Relaxed crystal structures

MnFeAl (P4/nmm), relaxed in r2SCAN+rVV10:
{"group": "P4/nmm", "origin": 2, "cell": {"a": 3, "c": 8.83}, "sites": [["Mn", "2c", 0.25, 0.25, 0.0841], ["Fe", "2c", 0.25, 0.25, 0.4305], ["Al", "2c", 0.25, 0.25, 0.7301]]}

MnFeAl (P63/mmc), relaxed in r2SCAN+rVV10:
{"group": "P6_3/mmc", "cell": {"a": 4.218, "c": 5.157}, "sites": [["Mn", "2a", 0, 0, 0], ["Fe", "2c", "1/3", "2/3", 0.25], ["Al", "2d", "1/3", "2/3", 0.75]]}

MnFeAl (P-3m1), no spin, relaxed in r2SCAN+rVV10:
{"group": "P-3m1", "cell": {"a": 3.991, "c": 4.803}, "sites": [["Mn", "1a", 0, 0, 0], ["Mn", "1b", 0, 0, 0.5], ["Fe", "2d", "1/3", "2/3", 0.1555], ["Al", "2d", "1/3", "2/3", 0.6657]]}

FeGa2Al6 (P-62m), relaxed in r2SCAN+rVV10:
{"group": "P-62m", "cell": {"a": 6.989, "c": 3.261}, "sites": [["Fe", "1a", 0, 0, 0], ["Ga", "2d", "1/3", "2/3", 0.5], ["Al", "3f", 0.3625, 0, 0], ["Al", "3g", 0.7434, 0, 0.5]]}

Fe4Ir (I4/m), relaxed in r2SCAN+rVV10:
{"group": "I4/m", "cell": {"a": 6.517, "c": 2.9}, "sites": [["Fe", "8h", 0.1944, 0.3975, 0], ["Ir", "2a", 0, 0, 0]]}

Fe4Ir (R-3m), relaxed in r2SCAN+rVV10:
{"group": "R-3m", "cell": {"a": 4.121, "c": 12.633}, "sites": [["Ir", "3a", 0, 0, 0], ["Fe", "6c", 0, 0, 0.2003], ["Fe", "6c", 0, 0, 0.4026]]}
